Relaxed structures: I41/a SrZnF4(001) on I4mm BaSrTi2O6(110) [perovskite (100)]

1 cell of SrZnF4(001) on 1 of BaSrTi2O6(110), with [010] along [1-11]; the film is strained by +3.3% and +2.8% in the plane and −3.0% along its normal. The learned potential PET-MAD placed the film on the substrate, for up to three pairs of terminations. DFT then relaxed up to 6 Å on each side of the interface, with the rest of the substrate held and the rest of the film rigid, and the same atoms of each slab alone.

The interface (5 Ba, 28 F, 30 O, 12 Sr, 10 Ti and 7 Zn atoms), relaxed in r2SCAN+rVV10:
92
Lattice="5.5915 0 0 -0.0288 5.5914 0 0 0 51.2" pbc="T T F"
O 2.719 0.034 6.695
Ba 2.768 2.816 6.685
O 5.54 2.867 6.695
Sr 0 0.008 6.97
Ti 2.793 0.007 8.592
O 4.146 1.434 8.604
O 1.347 1.451 8.62
Ti -0.013 2.805 8.592
O 1.335 4.23 8.636
O 4.117 4.235 8.617
Ba 5.572 0.024 10.65
O 2.752 0.059 10.623
Sr 2.778 2.807 10.645
O 5.513 2.838 10.623
O 1.331 1.457 12.579
O 4.134 1.45 12.574
Ti -0.013 2.795 12.579
O 1.324 4.246 12.584
O 4.112 4.253 12.579
Ti 2.768 5.59 12.579
O 2.739 0.049 14.551
Sr 5.584 0.007 14.551
Ba 2.758 2.819 14.551
O 5.528 2.852 14.551
O 1.331 1.457 16.522
O 4.134 1.45 16.527
Ti -0.013 2.795 16.522
O 1.324 4.246 16.517
O 4.112 4.253 16.522
Ti 2.768 5.59 16.522
Ba 5.568 0.024 18.494
O 2.747 0.056 18.494
Sr 2.774 2.803 18.494
O 5.521 2.845 18.494
O 1.322 4.205 20.417
O 4.1 4.239 20.442
Ti 2.849 0.012 20.455
O 1.301 1.438 20.495
O 4.108 1.427 20.489
Ti 0.04 2.831 20.456
O 5.533 2.94 22.443
O 2.646 5.54 22.425
Sr 0.064 0.041 22.463
Ba 2.788 2.829 22.466
O 4.21 1.26 24.167
Ti 2.886 0.092 24.336
O 1.355 1.477 24.406
Ti 0.082 2.867 24.36
O 1.13 4.315 24.496
O 3.916 4.094 24.579
F 5.162 2.564 26.226
F 2.864 0.091 26.31
Zn 3.442 3.635 26.532
Sr 0.542 0.487 26.842
F 2.021 2.733 27.397
F 4.647 4.439 27.874
F 4.853 1.478 28.673
F 1.856 5.356 28.748
Zn 3.469 0.496 29.598
Sr 0.633 3.336 29.553
F 2.538 1.988 30.454
F 4.381 4.722 30.58
F 5.294 1.89 31.412
F 1.593 4.718 31.413
Zn 0.661 0.508 32.377
Sr 3.444 3.303 32.381
F 2.044 1.455 33.35
F 4.846 5.15 33.354
F 4.862 2.353 34.21
F 2.03 4.25 34.215
Sr 3.458 0.509 35.183
Zn 0.647 3.304 35.188
F 1.607 1.921 36.152
F 5.28 4.686 36.151
F 4.404 1.922 37.014
F 2.484 4.686 37.013
Sr 0.663 0.507 37.983
Zn 3.442 3.304 37.979
F 2.064 2.354 38.955
F 4.825 4.25 38.951
F 4.889 1.428 39.857
F 2.004 5.175 39.852
Zn 3.457 0.51 40.78
Sr 0.646 3.305 40.815
F 2.561 1.954 41.694
F 4.33 4.661 41.695
F 5.284 1.934 42.725
F 1.607 4.684 42.723
Sr 3.443 3.306 43.585
Zn 0.663 0.512 43.662
F 1.966 1.606 44.49
F 4.922 5.008 44.487

The strained slab of I41/a SrZnF4(001) alone (28 F, 7 Sr and 7 Zn atoms), relaxed in r2SCAN+rVV10:
42
Lattice="5.5915 0 0 -0.0288 5.5914 0 0 0 32" pbc="T T F"
F 4.544 2 6.696
F 2.345 4.628 6.697
Zn 3.442 3.312 7.505
Sr 0.66 0.515 7.592
F 2.022 2.353 8.455
F 4.868 4.266 8.452
F 4.898 1.402 9.481
F 1.991 5.218 9.479
Zn 3.456 0.518 10.411
Sr 0.644 3.312 10.362
F 2.524 1.95 11.321
F 4.361 4.679 11.322
F 5.291 1.9 12.226
F 1.591 4.728 12.227
Zn 0.658 0.518 13.191
Sr 3.441 3.312 13.195
F 2.041 1.464 14.164
F 4.843 5.159 14.168
F 4.859 2.363 15.024
F 2.027 4.26 15.028
Sr 3.455 0.519 15.997
Zn 0.644 3.314 16.002
F 1.604 1.931 16.966
F 5.277 4.696 16.965
F 4.401 1.932 17.828
F 2.481 4.695 17.827
Sr 0.66 0.517 18.796
Zn 3.439 3.313 18.792
F 2.062 2.364 19.769
F 4.822 4.26 19.765
F 4.886 1.438 20.671
F 2.002 5.185 20.666
Zn 3.454 0.52 21.593
Sr 0.643 3.315 21.629
F 2.558 1.964 22.508
F 4.327 4.671 22.509
F 5.281 1.943 23.539
F 1.604 4.694 23.537
Sr 3.44 3.316 24.399
Zn 0.66 0.521 24.476
F 1.963 1.616 25.304
F 4.919 5.017 25.3

The interface (5 Ba, 28 F, 30 O, 12 Sr, 10 Ti and 7 Zn atoms), relaxed in r2SCAN+rVV10:
92
Lattice="5.5915 0 0 -0.0288 5.5914 0 0 0 51.2" pbc="T T F"
O 4.052 1.434 6.632
O 1.283 1.476 6.639
O 1.266 4.208 6.627
O 4.03 4.243 6.644
Ti 2.86 0.03 6.745
Ti 0.057 2.826 6.742
Ba 5.584 0.033 8.546
Sr 2.8 2.828 8.466
O 2.732 0.042 8.603
O 5.501 2.837 8.602
Ti 2.846 0.019 10.596
O 1.296 1.448 10.587
O 4.104 1.436 10.569
Ti 0.034 2.813 10.596
O 1.292 4.233 10.585
O 4.089 4.256 10.575
O 2.739 0.049 12.541
Sr 5.584 0.007 12.541
Ba 2.758 2.819 12.541
O 5.528 2.852 12.541
O 1.331 1.457 14.513
O 4.134 1.45 14.518
Ti -0.013 2.795 14.513
O 1.324 4.246 14.508
O 4.112 4.253 14.513
Ti 2.768 5.59 14.513
Ba 5.568 0.024 16.485
O 2.747 0.056 16.485
Sr 2.774 2.803 16.485
O 5.521 2.845 16.485
O 1.331 1.457 18.457
O 4.134 1.45 18.451
Ti -0.013 2.795 18.457
O 1.324 4.246 18.462
O 4.112 4.253 18.457
Ti 2.768 5.59 18.457
O 2.756 0.035 20.43
Sr 5.571 0.001 20.41
Ba 2.754 2.819 20.4
O 5.521 2.87 20.412
O 1.314 1.422 22.341
Ti 2.763 0.003 22.4
O 4.137 1.443 22.405
Ti 5.557 2.773 22.441
O 1.334 4.24 22.421
O 4.126 4.262 22.437
Sr 2.74 2.813 24.149
O 2.698 0.135 24.35
O -0.003 2.776 24.343
Ba 5.512 5.583 24.366
F 3.775 4.048 26.064
Zn 2.768 0.095 26.337
F 2.045 1.915 26.309
Sr 5.549 2.803 26.944
F 1.149 4.923 27.259
F 4.325 0.773 27.419
F 4.179 3.634 28.812
F 1.217 2 28.883
Sr 5.516 0.01 29.541
Zn 2.727 2.804 29.745
F 3.661 1.322 30.549
F 1.776 4.3 30.518
F 0.867 1.41 31.47
F 4.539 4.173 31.47
Zn 5.497 2.791 32.435
Sr 2.689 5.585 32.439
F 4.119 1.841 33.411
F 1.288 3.737 33.408
F 1.303 0.941 34.272
F 4.107 4.636 34.268
Sr 2.703 2.792 35.24
Zn 5.483 5.587 35.245
F 4.553 1.378 36.209
F 0.852 4.204 36.209
F 1.757 1.377 37.071
F 3.648 4.205 37.072
Sr 5.499 2.79 38.04
Zn 2.687 5.587 38.036
F 4.099 0.942 39.009
F 1.309 4.637 39.013
F 1.278 1.866 39.91
F 4.134 3.711 39.914
Zn 2.701 2.793 40.837
Sr 5.482 5.588 40.873
F 3.603 1.352 41.753
F 1.806 4.237 41.752
F 0.881 1.376 42.781
F 4.528 4.216 42.782
Sr 2.688 5.589 43.642
Zn 5.499 2.795 43.719
F 4.195 1.699 44.544
F 1.211 3.889 44.548
